Relaxed surfaces of BeNi11Ge4 (I4/mmm)

Miller indices refer to the conventional cell with roughly a = 7.1 Å, c = 13.8 Å. A slab's termination, or an adsorbate's site, needn't be the most stable one. Unless it was free, the lattice is the bulk crystal's, which may come from another functional.

A (112) slab (6 Be, 24 Ge and 66 Ni atoms), relaxed in r2SCAN:
96
Lattice="8.5577 0 0 0 10.0432 0 0 0 24.2251" pbc="T T F"
Ge 2.797 0 6.842
Ge 7.046 2.428 6.926
Ge 2.778 5.022 6.9
Ge 7.046 7.615 6.926
Ni 2.772 2.564 7.044
Ni 2.772 7.479 7.044
Ni 7.07 0 7.071
Ni 4.875 1.256 7.067
Ni 0.531 3.76 7.058
Ni 5.028 3.789 7.095
Be 7.088 5.022 7.113
Ni 0.531 6.284 7.058
Ni 5.028 6.254 7.095
Ni 4.875 8.787 7.067
Ni 0.715 1.222 7.174
Ni 0.715 8.821 7.174
Ge 5.576 0 8.996
Ni 3.411 3.766 9.042
Ni 7.639 3.772 9.035
Ni 1.255 5.022 9.024
Ni 3.411 6.277 9.042
Ni 7.639 6.271 9.035
Be 1.318 0 9.072
Ni 3.375 1.224 9.073
Ni 7.747 1.237 9.099
Ni 5.55 2.492 9.079
Ge 1.274 2.563 9.055
Ge 5.528 5.022 9.101
Ge 1.274 7.481 9.055
Ni 5.55 7.551 9.079
Ni 3.375 8.819 9.073
Ni 7.747 8.806 9.099
Be 4.05 0 11.061
Ge 8.316 0 11.142
Ni 1.947 1.227 11.064
Ni 6.137 1.236 11.069
Ni 8.353 2.501 11.103
Ge 4.069 2.56 11.087
Ni 1.92 3.761 11.09
Ni 4.092 5.022 11.096
Ge 8.384 5.022 11.056
Ni 1.92 6.283 11.09
Ge 4.069 7.483 11.087
Ni 8.353 7.543 11.103
Ni 1.947 8.816 11.064
Ni 6.137 8.808 11.069
Ni 6.267 3.786 11.163
Ni 6.267 6.258 11.163
Ni 6.848 0 13.129
Ni 4.673 1.236 13.062
Ni 0.462 1.261 13.135
Ni 2.586 2.521 13.122
Ge 6.871 2.461 13.138
Ge 2.624 5.022 13.083
Ni 2.586 7.522 13.122
Ge 6.871 7.582 13.138
Ni 0.462 8.782 13.135
Ni 4.673 8.807 13.062
Ge 2.556 0 13.169
Ni 0.435 3.795 13.161
Ni 4.803 3.786 13.156
Be 6.89 5.022 13.164
Ni 0.435 6.248 13.161
Ni 4.803 6.257 13.156
Ge 5.411 0 15.124
Ni 5.389 2.529 15.146
Ni 3.193 3.785 15.126
Ni 3.193 6.258 15.126
Ni 5.389 7.514 15.146
Ni 1.127 0 15.201
Ni 3.3 1.25 15.19
Ni 7.529 1.255 15.183
Ge 1.108 2.459 15.17
Ni 7.565 3.798 15.152
Be 1.064 5.022 15.153
Ge 5.364 5.022 15.229
Ni 7.565 6.246 15.152
Ge 1.108 7.584 15.17
Ni 3.3 8.794 15.19
Ni 7.529 8.788 15.183
Be 3.852 0 17.112
Ni 5.912 1.233 17.13
Ni 1.667 3.8 17.051
Ni 1.667 6.243 17.051
Ni 5.912 8.811 17.13
Ni 1.851 1.262 17.167
Ni 8.168 2.457 17.181
Ni 6.064 3.765 17.158
Ni 3.869 5.022 17.154
Ni 6.064 6.278 17.158
Ni 8.168 7.586 17.181
Ni 1.851 8.781 17.167
Ge 8.161 0 17.325
Ge 3.894 2.594 17.299
Ge 3.894 7.45 17.299
Ge 8.143 5.022 17.383
